Relaxed structures: Pm-3m KMgF3(100) on Fm-3m CaS(100)

1 cell of KMgF3(100) on 1 of CaS(100), with [001] along [011]; the film is strained by +1.8% and +1.8% in the plane and −0.7% along its normal. The learned potential PET-MAD placed the film on the substrate, for up to three pairs of terminations. DFT then relaxed up to 6 Å on each side of the interface, with the rest of the substrate held and the rest of the film rigid, and the same atoms of each slab alone.

The interface (7 Ca, 15 F, 5 K, 5 Mg and 7 S atoms), relaxed in r2SCAN+rVV10:
39
Lattice="4.0193 0 0 0 4.0193 0 0 0 50.4" pbc="T T F"
S 2.013 2.008 6.642
Ca 0.003 4.017 6.724
Ca 2.012 2.009 9.482
S 0.001 4.019 9.517
Ca 0 0 12.34
S 2.01 2.01 12.34
S 0 0 15.182
Ca 2.01 2.01 15.182
Ca 0 0 18.024
S 2.01 2.01 18.024
Ca 2.014 2.008 20.833
S 0.004 4.018 20.881
S 2.018 2.007 23.594
Ca 0.006 4.017 23.771
F 0.022 1.997 26.105
Mg 2.031 2.001 26.105
F 2.039 4.011 26.105
F 2.032 2.001 28.071
K 0.024 4.009 28.069
F 0.025 2 30.035
Mg 2.035 2 30.035
F 2.035 4.01 30.035
F 2.037 2 32.001
K 0.027 4.009 32.001
F 0.027 2 33.961
Mg 2.037 2 33.961
F 2.037 4.009 33.961
F 2.037 2 35.922
K 0.027 4.009 35.922
F 0.027 2 37.882
Mg 2.037 2 37.882
F 2.037 4.009 37.882
K 0.024 4.005 39.834
F 2.035 2 39.851
F 0.026 2 41.808
Mg 2.034 2 41.826
F 2.036 4.01 41.808
K 0.027 4.008 43.689
F 2.034 2.001 43.785

The strained slab of Pm-3m KMgF3(100) alone (15 F, 5 K and 5 Mg atoms), relaxed in r2SCAN+rVV10:
25
Lattice="4.0193 0 0 0 4.0193 0 0 0 32" pbc="T T F"
F 0.031 1.997 7.13
F 2.039 4.009 7.126
Mg 2.041 1.999 7.236
K 0.033 4.012 9.099
F 2.042 1.998 9.162
F 0.034 1.998 11.117
Mg 2.045 1.999 11.128
F 2.044 4.008 11.119
F 2.046 1.997 13.089
K 0.037 4.006 13.089
F 0.037 1.997 15.05
Mg 2.046 1.997 15.05
F 2.046 4.006 15.05
F 2.046 1.997 17.01
K 0.037 4.006 17.01
F 0.037 1.997 18.971
Mg 2.046 1.997 18.971
F 2.046 4.006 18.971
F 2.045 1.997 20.939
K 0.034 4.003 20.922
F 0.036 1.997 22.896
Mg 2.044 1.997 22.915
F 2.046 4.007 22.896
K 0.036 4.005 24.778
F 2.044 1.998 24.874

The interface (7 Ca, 15 F, 5 K, 5 Mg and 7 S atoms), relaxed in r2SCAN+rVV10:
39
Lattice="4.0193 0 0 0 4.0193 0 0 0 51.2" pbc="T T F"
S 2.013 2.008 6.897
Ca 0.003 4.017 6.978
Ca 2.012 2.009 9.737
S 0.001 4.019 9.771
Ca 0 0 12.594
S 2.01 2.01 12.594
S 0 0 15.436
Ca 2.01 2.01 15.436
Ca 0 0 18.278
S 2.01 2.01 18.278
Ca 2.009 2.008 21.099
S 4.019 4.018 21.126
S 2.009 2.007 23.903
Ca 4.018 4.017 23.978
F 4.018 4.015 26.53
K 2.008 2.005 26.808
Mg 4.018 4.014 28.528
F 4.017 2.005 28.586
F 2.008 4.014 28.586
K 2.008 2.004 30.54
F 4.017 4.014 30.516
F 4.017 2.004 32.484
F 2.008 4.014 32.484
Mg 4.017 4.014 32.484
K 2.008 2.004 34.445
F 4.017 4.014 34.445
F 4.017 2.004 36.405
F 2.008 4.014 36.405
Mg 4.017 4.014 36.405
K 2.008 2.004 38.366
F 4.017 4.014 38.366
F 4.013 2.005 40.335
F 2.006 4.013 40.338
Mg 4.019 4.016 40.328
K 2.004 2.003 42.349
F 4.015 4.014 42.291
Mg 4.013 4.014 44.217
F 4.011 2.005 44.324
F 2.003 4.013 44.32

The strained slab of Pm-3m KMgF3(100) alone (15 F, 5 K and 5 Mg atoms), relaxed in r2SCAN+rVV10:
25
Lattice="4.0193 0 0 0 4.0193 0 0 0 32" pbc="T T F"
F 4.013 4.014 7.129
K 2.004 2.002 7.227
F 4.013 2.003 9.113
F 2.004 4.013 9.113
Mg 4.014 4.013 9.084
K 2.005 2.003 11.081
F 4.014 4.013 11.064
F 4.015 2.004 13.033
F 2.006 4.013 13.033
Mg 4.015 4.013 13.033
K 2.006 2.004 14.993
F 4.015 4.013 14.993
F 4.015 2.004 16.954
F 2.006 4.013 16.954
Mg 4.015 4.013 16.954
K 2.006 2.004 18.914
F 4.015 4.013 18.914
F 4.011 2.005 20.884
F 2.005 4.013 20.886
Mg 4.017 4.016 20.876
F 4.013 4.014 22.839
K 2.002 2.003 22.897
Mg 4.011 4.014 24.766
F 4.009 2.005 24.872
F 2.001 4.012 24.868
